Relaxed structures from a DFT study of interstitial C at the C core of the basal 30° Shockley partial in SiC (P63mc)

They can include metastable forms and reference structures, such as a clean host or a free molecule. Learned potentials proposed many of the starting structures, and made any amorphous part.

The defect in the dipole's cell (C449Si448, charge +1, net moment 1 μB), relaxed in r2SCAN:
897
Lattice="19.1785 -20.1684 -0.681 18.2296 20.1684 0.7312 0 0 12.3107" pbc="T T T"
Si 20.822 -2.2 0.131
C 15.393 -0.332 0.079
Si 11.927 0.311 0.118
C 17.267 -17.958 0.192
Si 20.829 -17.331 0.197
C 20.885 -15.442 0.25
C 20.899 -5.354 0.241
Si 19.109 -4.73 0.227
C 19.055 -2.835 0.155
C 24.433 -2.801 0.184
Si 15.494 -2.222 0.188
Si 26.21 -2.138 0.196
C 10.246 -0.475 0.196
C 15.551 -15.435 0.285
Si 19.11 -14.809 0.26
C 19.14 -12.914 0.291
C 24.5 -12.925 0.315
Si 15.585 -12.29 0.324
Si 20.924 -12.289 0.292
C 15.593 -10.404 0.323
C 20.933 -10.398 0.302
Si 17.37 -9.773 0.301
Si 22.714 -9.762 0.323
C 17.363 -7.88 0.283
C 22.707 -7.861 0.317
Si 15.585 -7.263 0.297
Si 20.92 -7.245 0.283
C 15.563 -5.375 0.269
Si 13.785 -4.759 0.309
Si 24.475 -4.697 0.277
C 13.737 -2.861 0.267
C 13.806 -12.904 0.363
C 10.258 -10.39 0.426
C 26.288 -10.404 0.385
Si 12.037 -9.777 0.374
C 12.034 -7.891 0.355
Si 10.255 -7.287 0.416
Si 26.285 -7.212 0.392
C 10.252 -5.405 0.424
C 26.281 -5.3 0.358
Si 10.24 -2.389 0.429
Si 28.071 -9.768 0.451
C 28.067 -7.857 0.477
Si 8.473 -4.793 0.502
Si 29.895 -4.699 0.543
C 31.673 -5.351 0.597
C 8.476 -2.904 0.555
C 29.939 -2.802 0.603
C 3.22 -2.844 0.667
Si 4.995 -2.223 0.653
Si 31.752 -2.192 0.69
Si 8.579 0.278 0.739
C 5.075 -0.326 0.752
C 31.879 -0.298 0.837
Si 3.318 0.313 0.778
Si 35.417 0.321 0.839
Si 30.141 0.343 0.91
C 3.422 2.203 0.876
Si 7.03 2.803 0.948
C 8.831 2.125 1.009
C 30.202 2.242 1.025
Si 33.737 2.845 0.962
C 7.085 4.69 1
Si 5.296 5.344 0.967
Si 7.11 7.862 1.042
Si 28.48 2.971 1.142
Si 10.698 5.298 1.126
Si 32.016 5.373 1.069
C 10.69 7.21 1.125
C 28.49 4.827 1.163
Si 26.71 5.42 1.24
C 26.709 7.298 1.231
Si 12.474 7.855 1.206
Si 28.488 7.903 1.172
C 12.464 9.753 1.216
Si 24.926 10.397 1.227
C 24.928 12.281 1.223
Si 12.472 12.923 1.248
C 24.999 2.252 1.314
C 12.5 4.688 1.26
C 23.183 4.753 1.321
Si 16.082 5.351 1.327
Si 21.406 5.372 1.341
C 16.054 7.246 1.283
C 21.385 7.265 1.309
Si 17.83 7.877 1.304
Si 23.155 7.896 1.284
C 17.818 9.765 1.292
C 23.15 9.776 1.265
Si 14.249 10.39 1.262
Si 19.597 10.398 1.292
C 14.253 12.29 1.282
C 19.603 12.292 1.3
Si 17.826 12.914 1.308
Si 23.157 12.907 1.269
C 17.851 14.804 1.34
C 23.173 14.793 1.301
Si 16.079 15.438 1.339
Si 21.407 15.43 1.338
Si 25.076 0.352 1.436
C 14.345 2.188 1.422
C 19.709 2.215 1.426
Si 12.532 2.8 1.363
Si 17.923 2.837 1.425
Si 23.226 2.865 1.37
C 17.868 4.726 1.357
C 16.13 17.333 1.401
Si 17.918 17.963 1.418
C 23.345 -0.298 1.524
Si 19.812 0.32 1.531
C 17.999 19.858 1.497
C 18.062 -0.323 1.569
Si 14.488 0.297 1.611
C 19.928 -17.959 1.722
Si 18.162 -17.329 1.74
C 16.396 -2.848 1.726
C 21.732 -2.823 1.693
Si 18.156 -2.211 1.682
Si 23.504 -2.182 1.688
C 12.716 -0.359 1.716
C 18.214 -15.44 1.794
Si 16.444 -14.806 1.824
Si 21.787 -14.812 1.799
C 21.817 -12.915 1.829
Si 18.251 -12.29 1.834
C 18.261 -10.402 1.839
Si 20.039 -9.768 1.838
C 14.699 -7.885 1.846
C 20.032 -7.872 1.824
Si 18.25 -7.255 1.815
C 18.228 -5.366 1.778
C 23.583 -5.335 1.818
Si 16.446 -4.742 1.79
Si 21.785 -4.719 1.774
C 27.207 -2.722 1.815
Si 12.85 -2.245 1.814
C 16.471 -12.913 1.854
Si 12.924 -12.277 1.913
Si 23.604 -12.291 1.852
C 12.929 -10.398 1.905
C 23.61 -10.396 1.869
Si 14.705 -9.776 1.866
Si 25.394 -9.759 1.914
C 25.389 -7.849 1.92
Si 12.92 -7.276 1.883
Si 23.599 -7.23 1.861
C 12.905 -5.39 1.867
Si 27.192 -4.655 1.903
Si 9.364 -9.777 1.973
C 9.362 -7.898 1.96
Si 7.588 -7.281 2.023
Si 28.966 -7.224 2.034
C 7.595 -5.402 2.048
Si 11.129 -4.787 1.959
C 11.097 -2.874 1.986
C 28.976 -5.319 2.051
Si 5.831 -4.755 2.109
Si 7.64 -2.263 2.141
Si 29.052 -2.16 2.144
Si 32.58 -4.723 2.16
C 5.864 -2.859 2.171
C 32.631 -2.826 2.228
Si 2.343 -2.209 2.217
Si 34.428 -2.202 2.267
C 7.759 -0.367 2.262
C 2.417 -0.314 2.295
Si 0.661 0.319 2.317
Si 5.983 0.294 2.306
Si 27.636 0.55 2.347
C 34.518 -0.307 2.366
Si 32.76 0.329 2.402
Si 4.331 2.826 2.435
C 29.274 -0.294 2.455
C 6.112 2.18 2.453
C 32.844 2.219 2.496
C 4.389 4.716 2.49
Si 9.781 2.735 2.636
Si 31.091 2.86 2.566
C 9.791 4.647 2.63
C 31.125 4.75 2.614
Si 7.998 5.314 2.564
C 8.008 7.222 2.586
C 27.62 2.369 2.705
Si 29.37 5.417 2.694
C 29.377 7.295 2.703
Si 9.792 7.851 2.654
C 9.787 9.754 2.68
Si 11.57 10.393 2.746
Si 25.853 2.917 2.824
C 25.828 4.791 2.797
Si 13.401 5.334 2.801
Si 24.055 5.396 2.844
C 13.377 7.232 2.76
C 18.722 7.255 2.849
C 24.043 7.282 2.82
Si 15.157 7.868 2.81
Si 20.495 7.884 2.845
Si 25.818 7.902 2.777
C 15.144 9.759 2.806
C 20.486 9.77 2.829
C 25.815 9.777 2.758
Si 16.926 10.394 2.829
Si 22.262 10.401 2.809
C 11.569 12.3 2.772
C 16.931 12.291 2.842
C 22.267 12.291 2.811
Si 15.152 12.915 2.831
Si 20.494 12.913 2.839
C 11.607 2.133 2.894
C 22.359 2.229 2.929
Si 15.248 2.827 2.949
C 15.194 4.714 2.866
C 20.529 4.736 2.892
Si 18.749 5.362 2.888
C 15.177 14.807 2.862
C 20.515 14.801 2.871
Si 18.746 15.435 2.888
C 18.793 17.329 2.946
C 26.055 -0.248 2.989
Si 22.451 0.335 3.044
C 17.044 2.206 2.974
Si 20.581 2.848 2.95
C 15.426 -0.337 3.135
C 20.704 -0.312 3.089
Si 17.168 0.311 3.089
C 19.055 -2.835 3.235
Si 20.82 -2.2 3.21
C 17.267 -17.957 3.269
Si 20.828 -17.331 3.274
C 20.885 -15.441 3.328
Si 19.11 -14.808 3.338
C 15.57 -5.38 3.344
C 20.899 -5.355 3.32
Si 19.109 -4.731 3.305
C 13.758 -2.874 3.333
C 24.45 -2.788 3.26
Si 15.507 -2.226 3.258
Si 26.238 -2.118 3.28
Si 11.803 0.253 3.294
C 15.552 -15.435 3.362
C 13.806 -12.905 3.441
C 19.14 -12.914 3.368
C 24.499 -12.923 3.392
Si 15.585 -12.29 3.4
Si 20.924 -12.289 3.369
C 15.594 -10.406 3.399
C 20.932 -10.399 3.38
Si 17.371 -9.774 3.378
Si 22.714 -9.763 3.401
C 12.035 -7.897 3.432
C 17.366 -7.881 3.36
C 22.707 -7.863 3.395
Si 15.588 -7.267 3.375
Si 20.92 -7.245 3.361
C 26.283 -5.3 3.434
Si 13.794 -4.767 3.384
Si 24.481 -4.69 3.355
C 10.257 -10.391 3.504
C 26.288 -10.404 3.462
Si 12.038 -9.78 3.451
Si 28.071 -9.767 3.529
Si 10.253 -7.299 3.487
Si 26.286 -7.211 3.469
C 10.247 -5.428 3.495
C 28.067 -7.856 3.554
Si 8.476 -4.799 3.587
Si 29.893 -4.7 3.626
Si 10.231 -2.327 3.607
C 31.672 -5.351 3.675
C 8.474 -2.921 3.652
C 3.212 -2.846 3.741
C 29.935 -2.804 3.694
Si 4.985 -2.224 3.727
Si 31.747 -2.188 3.775
C 5.059 -0.328 3.81
Si 3.31 0.314 3.843
C 31.859 -0.294 3.933
Si 8.584 0.264 3.87
Si 35.418 0.321 3.916
Si 30.101 0.351 4.005
C 3.42 2.203 3.953
Si 7.028 2.807 4.03
Si 33.737 2.845 4.039
Si 5.295 5.346 4.045
C 8.808 2.138 4.095
C 30.204 2.24 4.109
C 7.08 4.696 4.078
Si 32.017 5.373 4.146
Si 7.11 7.862 4.12
C 10.217 -0.51 4.15
Si 28.474 2.927 4.228
C 28.486 4.803 4.244
Si 10.702 5.301 4.2
C 10.691 7.212 4.201
Si 28.487 7.904 4.249
C 12.505 4.689 4.328
Si 26.712 5.414 4.318
C 26.709 7.294 4.309
Si 12.475 7.856 4.283
C 12.465 9.754 4.294
C 23.149 9.776 4.343
Si 14.249 10.391 4.339
Si 24.926 10.397 4.304
C 24.928 12.28 4.3
Si 12.472 12.923 4.326
Si 23.156 12.905 4.346
C 24.999 2.261 4.389
Si 12.545 2.799 4.422
Si 23.226 2.865 4.446
C 17.868 4.725 4.435
C 23.183 4.753 4.398
Si 16.082 5.351 4.404
Si 21.406 5.373 4.419
C 16.054 7.246 4.361
C 21.384 7.265 4.386
Si 17.83 7.877 4.381
Si 23.154 7.895 4.361
C 17.818 9.765 4.37
Si 19.597 10.398 4.37
C 14.253 12.29 4.36
C 19.603 12.292 4.378
Si 17.826 12.914 4.386
C 17.851 14.804 4.418
C 23.171 14.79 4.376
Si 16.079 15.437 4.417
Si 21.405 15.429 4.414
Si 25.115 0.369 4.497
C 14.363 2.19 4.491
C 19.709 2.215 4.505
Si 17.924 2.837 4.503
C 16.13 17.332 4.478
Si 17.917 17.963 4.496
C 23.365 -0.289 4.586
Si 19.809 0.32 4.612
C 17.998 19.858 4.575
C 12.857 -0.372 4.739
C 18.057 -0.321 4.652
Si 14.551 0.296 4.656
C 19.928 -17.96 4.8
Si 18.162 -17.329 4.818
C 16.396 -2.847 4.807
C 21.736 -2.821 4.768
Si 18.155 -2.211 4.761
Si 23.509 -2.174 4.76
C 18.213 -15.44 4.872
Si 16.444 -14.806 4.902
Si 21.785 -14.81 4.877
C 16.47 -12.913 4.932
C 21.816 -12.914 4.907
Si 18.251 -12.291 4.912
Si 23.604 -12.292 4.93
C 18.26 -10.403 4.917
C 23.61 -10.397 4.947
Si 14.709 -9.781 4.943
Si 20.039 -9.769 4.916
C 14.709 -7.897 4.923
C 20.032 -7.873 4.902
Si 18.25 -7.255 4.893
Si 23.599 -7.23 4.937
C 12.932 -5.425 4.941
C 18.228 -5.366 4.856
C 23.584 -5.335 4.893
Si 16.446 -4.743 4.868
Si 21.787 -4.717 4.85
C 27.198 -2.732 4.897
Si 12.884 -2.268 4.875
Si 12.925 -12.277 4.99
C 12.93 -10.399 4.983
Si 25.394 -9.759 4.992
C 9.363 -7.899 5.039
C 25.389 -7.848 4.997
Si 12.934 -7.294 4.959
Si 11.159 -4.849 5.016
Si 27.189 -4.658 4.982
C 11.174 -3.017 5.018
Si 9.364 -9.778 5.052
Si 7.587 -7.284 5.101
Si 28.965 -7.225 5.112
C 7.588 -5.408 5.126
C 28.973 -5.323 5.13
Si 5.825 -4.76 5.185
Si 32.582 -4.724 5.237
C 5.839 -2.871 5.246
Si 7.597 -2.256 5.204
Si 29.022 -2.148 5.223
C 32.636 -2.829 5.304
Si 2.343 -2.21 5.296
Si 34.431 -2.202 5.344
C 7.606 -0.361 5.312
C 2.422 -0.314 5.374
C 34.525 -0.307 5.441
Si 0.662 0.318 5.396
Si 5.916 0.303 5.376
C 29.162 -0.263 5.516
Si 32.772 0.33 5.471
C 6.096 2.187 5.53
Si 4.325 2.834 5.513
C 32.847 2.22 5.573
Si 31.095 2.862 5.64
C 4.386 4.721 5.567
Si 8.002 5.313 5.638
Si 9.802 2.743 5.69
C 9.798 4.652 5.705
C 31.126 4.751 5.691
C 8.008 7.221 5.664
Si 9.793 7.851 5.731
C 27.591 2.372 5.778
Si 29.371 5.419 5.763
C 13.376 7.231 5.838
C 29.377 7.296 5.777
C 9.788 9.755 5.757
C 25.815 9.777 5.835
Si 11.57 10.393 5.823
C 10.25 -0.52 5.91
Si 25.838 2.928 5.899
C 15.194 4.714 5.945
C 25.822 4.797 5.877
Si 13.4 5.332 5.876
Si 24.052 5.399 5.922
C 18.722 7.255 5.927
C 24.042 7.284 5.898
Si 15.156 7.868 5.888
Si 20.495 7.884 5.923
Si 25.817 7.901 5.853
C 15.144 9.759 5.884
C 20.486 9.77 5.907
Si 16.926 10.394 5.906
Si 22.262 10.401 5.887
C 11.57 12.299 5.85
C 16.932 12.29 5.92
C 22.267 12.29 5.889
Si 15.152 12.915 5.908
Si 20.493 12.913 5.917
C 15.178 14.806 5.94
C 20.515 14.801 5.949
C 25.949 -0.285 6.046
C 11.643 2.155 5.951
C 22.362 2.229 6.006
Si 15.247 2.826 6.024
Si 20.583 2.847 6.029
C 20.53 4.736 5.97
Si 18.749 5.361 5.966
Si 18.746 15.435 5.966
C 18.792 17.33 6.025
Si 22.462 0.335 6.114
Si 27.59 0.553 6.141
C 17.043 2.206 6.053
C 15.419 -0.334 6.226
C 20.712 -0.312 6.166
Si 11.882 0.267 6.18
Si 17.164 0.311 6.178
C 17.267 -17.957 6.348
C 19.057 -2.835 6.313
C 24.433 -2.801 6.34
Si 15.508 -2.223 6.34
Si 20.823 -2.2 6.288
Si 20.827 -17.331 6.352
C 15.551 -15.435 6.441
C 20.884 -15.441 6.405
Si 19.11 -14.808 6.416
C 19.14 -12.914 6.446
Si 20.924 -12.289 6.447
C 17.365 -7.881 6.438
Si 20.921 -7.245 6.439
C 15.57 -5.38 6.424
C 20.9 -5.354 6.397
Si 19.11 -4.73 6.383
Si 24.475 -4.696 6.433
C 13.758 -2.871 6.419
Si 26.21 -2.138 6.352
C 13.805 -12.905 6.519
C 24.501 -12.927 6.47
Si 15.585 -12.291 6.48
C 15.594 -10.406 6.479
C 20.933 -10.398 6.458
C 26.288 -10.404 6.54
Si 12.038 -9.78 6.53
Si 17.371 -9.774 6.457
Si 22.714 -9.762 6.479
C 12.035 -7.897 6.51
C 22.707 -7.862 6.473
Si 15.588 -7.266 6.452
Si 26.285 -7.212 6.547
C 26.281 -5.3 6.514
Si 13.794 -4.766 6.46
Si 10.255 -2.331 6.481
C 10.257 -10.392 6.582
Si 28.071 -9.768 6.607
C 28.067 -7.857 6.633
Si 10.253 -7.299 6.568
C 10.249 -5.427 6.569
Si 8.479 -4.794 6.65
Si 29.895 -4.699 6.699
C 8.488 -2.91 6.692
Si 8.661 0.247 6.748
C 31.673 -5.351 6.752
C 3.211 -2.847 6.822
C 29.939 -2.802 6.759
Si 4.983 -2.225 6.805
Si 31.752 -2.192 6.845
C 5.05 -0.33 6.901
Si 3.305 0.314 6.932
C 31.879 -0.298 6.992
Si 35.416 0.321 6.995
C 3.418 2.203 7.031
Si 30.141 0.343 7.066
C 8.849 2.11 7.149
Si 7.045 2.789 7.095
Si 33.736 2.845 7.117
Si 5.3 5.34 7.121
C 30.202 2.242 7.181
C 7.09 4.683 7.153
Si 32.016 5.373 7.225
Si 7.111 7.862 7.196
Si 28.48 2.971 7.297
C 28.49 4.827 7.318
Si 10.702 5.302 7.276
C 10.691 7.212 7.28
Si 28.488 7.902 7.328
C 12.503 4.691 7.409
Si 26.71 5.419 7.395
C 16.053 7.246 7.439
C 26.708 7.297 7.387
Si 12.474 7.856 7.361
Si 23.154 7.895 7.439
C 12.465 9.753 7.371
C 17.818 9.765 7.448
C 23.149 9.776 7.421
Si 14.249 10.39 7.417
Si 19.597 10.398 7.448
Si 24.926 10.395 7.382
C 14.253 12.29 7.437
C 24.927 12.278 7.378
Si 12.472 12.923 7.404
Si 23.156 12.904 7.425
C 24.999 2.252 7.47
Si 12.543 2.803 7.492
Si 23.226 2.864 7.526
C 17.867 4.726 7.513
C 23.183 4.753 7.477
Si 16.081 5.351 7.482
Si 21.406 5.372 7.497
C 21.384 7.264 7.464
Si 17.83 7.876 7.459
C 19.603 12.292 7.456
Si 17.826 12.914 7.464
C 17.851 14.804 7.496
C 23.17 14.789 7.456
Si 16.079 15.437 7.495
Si 21.404 15.428 7.493
Si 25.076 0.352 7.592
C 14.352 2.191 7.569
C 19.709 2.215 7.582
Si 17.923 2.838 7.58
C 16.129 17.333 7.557
Si 17.917 17.963 7.575
C 18.062 -0.322 7.73
C 23.345 -0.298 7.681
Si 14.492 0.3 7.729
Si 19.812 0.32 7.69
C 17.997 19.858 7.654
C 21.732 -2.823 7.849
Si 18.156 -2.211 7.84
Si 23.504 -2.182 7.844
C 12.722 -0.356 7.795
C 19.927 -17.96 7.878
Si 18.162 -17.329 7.896
C 18.214 -15.44 7.949
C 18.228 -5.366 7.934
Si 16.447 -4.742 7.945
Si 21.785 -4.719 7.93
C 16.397 -2.847 7.885
Si 12.852 -2.246 7.942
Si 16.444 -14.806 7.98
Si 21.788 -14.813 7.953
C 16.471 -12.913 8.01
C 21.818 -12.916 7.984
Si 18.251 -12.29 7.99
Si 23.605 -12.293 8.006
C 18.261 -10.402 7.995
C 23.61 -10.397 8.024
Si 14.705 -9.776 8.021
Si 20.039 -9.768 7.993
C 14.7 -7.886 8
C 20.032 -7.872 7.979
Si 12.921 -7.278 8.035
Si 18.25 -7.254 7.971
Si 23.599 -7.23 8.016
C 12.908 -5.393 8.017
C 23.583 -5.335 7.974
C 27.207 -2.722 7.971
Si 12.924 -12.277 8.069
C 12.929 -10.399 8.061
Si 9.364 -9.778 8.13
Si 25.394 -9.76 8.069
C 9.362 -7.899 8.117
C 25.389 -7.849 8.075
Si 11.133 -4.793 8.077
Si 27.192 -4.655 8.059
C 11.102 -2.884 8.06
Si 7.587 -7.283 8.176
Si 28.966 -7.224 8.189
C 7.593 -5.404 8.198
C 28.976 -5.319 8.206
Si 5.83 -4.756 8.259
Si 32.58 -4.723 8.315
C 5.862 -2.861 8.317
Si 7.639 -2.27 8.259
Si 29.052 -2.16 8.299
C 7.761 -0.372 8.326
C 32.631 -2.826 8.384
Si 2.342 -2.21 8.374
Si 34.428 -2.202 8.423
Si 5.979 0.291 8.422
C 2.416 -0.314 8.454
C 34.518 -0.307 8.522
Si 0.66 0.319 8.475
Si 27.636 0.55 8.503
C 29.274 -0.294 8.61
Si 32.76 0.329 8.558
C 6.117 2.175 8.601
Si 4.333 2.825 8.586
C 4.392 4.714 8.644
C 32.844 2.219 8.652
Si 31.091 2.86 8.722
Si 8.001 5.312 8.714
C 8.008 7.221 8.741
Si 9.791 2.736 8.762
C 9.795 4.646 8.781
C 31.125 4.75 8.77
Si 29.37 5.417 8.849
Si 9.793 7.851 8.809
C 9.787 9.754 8.835
C 27.62 2.369 8.86
C 13.376 7.232 8.916
C 29.377 7.295 8.859
Si 25.818 7.902 8.932
C 25.815 9.777 8.914
Si 11.57 10.393 8.901
C 11.57 12.299 8.928
C 11.63 2.162 9.034
Si 25.853 2.917 8.98
C 15.192 4.714 9.022
C 20.529 4.736 9.048
C 25.828 4.791 8.953
Si 13.4 5.334 8.954
Si 18.748 5.361 9.044
Si 24.055 5.396 9
C 18.722 7.255 9.005
C 24.043 7.282 8.976
Si 15.156 7.868 8.966
Si 20.495 7.884 9.001
C 15.144 9.759 8.962
C 20.486 9.77 8.985
Si 16.926 10.394 8.984
Si 22.262 10.401 8.965
C 16.931 12.291 8.998
C 22.267 12.29 8.967
Si 15.152 12.915 8.986
Si 20.494 12.913 8.995
C 15.177 14.807 9.018
C 20.515 14.801 9.027
Si 18.746 15.435 9.044
C 26.056 -0.248 9.145
C 17.04 2.205 9.129
C 22.358 2.229 9.085
Si 15.246 2.826 9.102
Si 20.58 2.848 9.107
C 18.792 17.329 9.103
C 20.702 -0.312 9.247
Si 17.154 0.31 9.245
Si 22.45 0.335 9.201
C 15.399 -0.333 9.287
Si 11.895 0.308 9.321
C 17.267 -17.957 9.425
Si 20.83 -17.332 9.428
C 19.053 -2.835 9.393
C 24.45 -2.788 9.416
Si 15.497 -2.223 9.411
Si 20.819 -2.2 9.367
Si 26.238 -2.118 9.435
C 15.552 -15.435 9.518
C 20.886 -15.442 9.483
Si 19.11 -14.809 9.493
C 19.141 -12.914 9.524
C 24.5 -12.924 9.548
Si 20.924 -12.289 9.524
C 20.932 -10.399 9.535
Si 17.37 -9.773 9.534
C 17.363 -7.88 9.515
Si 15.585 -7.263 9.53
Si 20.92 -7.245 9.517
C 15.564 -5.376 9.499
C 20.898 -5.354 9.476
Si 13.787 -4.76 9.536
Si 19.108 -4.73 9.462
Si 24.481 -4.69 9.51
C 13.74 -2.863 9.484
C 13.806 -12.904 9.597
Si 15.585 -12.29 9.556
C 15.593 -10.404 9.555
C 26.288 -10.405 9.618
Si 12.037 -9.777 9.606
Si 22.714 -9.763 9.557
C 12.034 -7.892 9.587
C 22.706 -7.863 9.55
Si 10.255 -7.289 9.64
Si 26.286 -7.211 9.624
C 10.251 -5.407 9.643
C 26.284 -5.301 9.59
Si 10.225 -2.413 9.644
C 10.257 -10.389 9.66
Si 28.071 -9.768 9.684
C 28.067 -7.857 9.709
Si 8.468 -4.801 9.734
C 31.672 -5.352 9.83
Si 29.893 -4.701 9.781
C 8.464 -2.919 9.783
C 29.935 -2.804 9.849
C 10.266 -0.515 9.828
C 3.22 -2.844 9.896
Si 4.996 -2.224 9.879
Si 31.747 -2.188 9.93
Si 8.506 0.299 9.918
C 5.082 -0.326 9.957
Si 3.321 0.312 9.996
C 31.859 -0.294 10.089
Si 35.418 0.321 10.072
C 3.424 2.202 10.106
Si 30.101 0.352 10.161
C 8.822 2.129 10.228
Si 7.026 2.811 10.177
Si 33.737 2.845 10.194
C 7.084 4.694 10.231
Si 5.295 5.345 10.199
C 30.204 2.24 10.265
Si 32.017 5.373 10.302
Si 7.111 7.862 10.274
Si 28.474 2.927 10.384
C 28.486 4.803 10.4
Si 10.7 5.299 10.354
C 10.69 7.21 10.357
Si 12.474 7.854 10.439
Si 28.487 7.905 10.405
C 12.465 9.752 10.449
C 24.999 2.261 10.544
C 12.504 4.693 10.487
Si 26.713 5.414 10.474
C 16.053 7.245 10.517
C 21.385 7.265 10.542
C 26.71 7.295 10.464
Si 17.829 7.876 10.537
Si 23.155 7.896 10.516
C 17.818 9.765 10.525
C 23.15 9.777 10.498
Si 14.249 10.39 10.495
Si 19.597 10.398 10.526
Si 24.926 10.398 10.46
C 14.253 12.29 10.515
C 19.603 12.292 10.534
C 24.929 12.282 10.455
Si 12.472 12.923 10.481
Si 17.826 12.914 10.542
Si 23.157 12.907 10.502
C 23.174 14.793 10.531
C 14.356 2.192 10.649
Si 12.547 2.81 10.58
Si 23.226 2.865 10.601
C 17.866 4.725 10.591
C 23.183 4.754 10.554
Si 16.079 5.35 10.56
Si 21.406 5.373 10.574
C 17.852 14.804 10.574
Si 16.079 15.437 10.572
Si 21.407 15.43 10.569
C 16.131 17.332 10.634
C 23.365 -0.289 10.741
Si 25.115 0.369 10.652
C 19.706 2.215 10.661
Si 17.92 2.836 10.659
Si 17.918 17.963 10.652
C 18 19.858 10.732
C 18.044 -0.321 10.808
Si 14.523 0.298 10.817
Si 19.802 0.319 10.768
C 21.736 -2.821 10.923
Si 18.148 -2.21 10.917
Si 23.509 -2.174 10.916
C 12.794 -0.349 10.897
C 19.931 -17.961 10.955
Si 18.163 -17.33 10.973
C 18.214 -15.44 11.027
Si 21.785 -14.81 11.032
Si 18.248 -7.254 11.048
C 18.224 -5.364 11.012
C 23.584 -5.335 11.048
Si 16.44 -4.739 11.024
Si 21.787 -4.717 11.006
C 16.384 -2.843 10.963
Si 12.867 -2.254 11.029
Si 16.444 -14.806 11.057
C 16.47 -12.913 11.088
C 21.817 -12.914 11.062
Si 12.924 -12.276 11.146
Si 18.251 -12.29 11.067
Si 23.604 -12.292 11.085
C 12.929 -10.396 11.138
C 18.26 -10.402 11.072
C 23.61 -10.396 11.102
Si 14.707 -9.778 11.099
Si 20.039 -9.768 11.071
Si 25.394 -9.759 11.147
C 14.704 -7.891 11.078
C 20.031 -7.872 11.057
Si 12.929 -7.285 11.114
Si 23.599 -7.23 11.092
C 12.922 -5.409 11.097
Si 27.189 -4.658 11.137
C 27.198 -2.732 11.052
Si 9.366 -9.772 11.208
C 9.366 -7.888 11.195
C 25.389 -7.848 11.153
Si 11.151 -4.826 11.173
C 11.138 -2.966 11.172
C 10.033 -0.667 11.156
Si 7.587 -7.282 11.256
Si 28.965 -7.226 11.267
C 7.591 -5.403 11.281
C 28.973 -5.323 11.285
Si 5.828 -4.755 11.34
Si 32.582 -4.724 11.392
C 5.856 -2.863 11.401
Si 7.622 -2.251 11.356
Si 29.022 -2.148 11.378
C 32.636 -2.829 11.459
Si 2.35 -2.21 11.451
Si 34.431 -2.202 11.499
C 2.433 -0.314 11.529
C 7.654 -0.341 11.474
Si 5.928 0.31 11.529
C 34.525 -0.307 11.597
Si 0.668 0.318 11.551
Si 32.772 0.33 11.627
C 29.161 -0.263 11.671
C 6.101 2.192 11.683
C 32.847 2.22 11.729
Si 4.325 2.835 11.667
C 4.387 4.721 11.722
Si 31.095 2.863 11.796
C 31.126 4.751 11.846
Si 7.999 5.313 11.794
C 8.008 7.22 11.819
C 27.591 2.372 11.933
Si 9.793 2.738 11.855
C 9.793 4.645 11.86
Si 29.371 5.42 11.918
C 29.378 7.297 11.932
Si 9.793 7.851 11.887
C 9.787 9.754 11.913
C 25.822 4.798 12.032
Si 13.398 5.332 12.037
C 13.375 7.23 11.995
Si 15.156 7.867 12.044
Si 25.818 7.903 12.009
C 15.144 9.758 12.04
C 25.817 9.78 11.991
Si 11.57 10.393 11.979
Si 22.262 10.401 12.042
C 11.569 12.299 12.005
C 22.268 12.292 12.044
C 11.636 2.163 12.115
Si 25.838 2.928 12.054
C 15.191 4.713 12.103
C 20.53 4.735 12.125
Si 18.749 5.361 12.121
Si 24.052 5.4 12.077
C 18.722 7.255 12.082
C 24.043 7.285 12.053
Si 20.495 7.884 12.078
C 20.486 9.77 12.062
Si 16.926 10.394 12.062
C 16.931 12.29 12.076
Si 15.152 12.914 12.064
Si 20.494 12.914 12.073
C 15.178 14.806 12.095
C 20.517 14.802 12.104
Si 18.747 15.435 12.122
C 25.949 -0.285 12.201
C 17.037 2.205 12.211
C 22.362 2.229 12.161
Si 15.242 2.825 12.185
Si 20.582 2.847 12.183
C 18.796 17.331 12.18
C 20.71 -0.312 12.318
Si 17.15 0.311 12.336
Si 22.461 0.335 12.267
Si 27.59 0.554 12.296
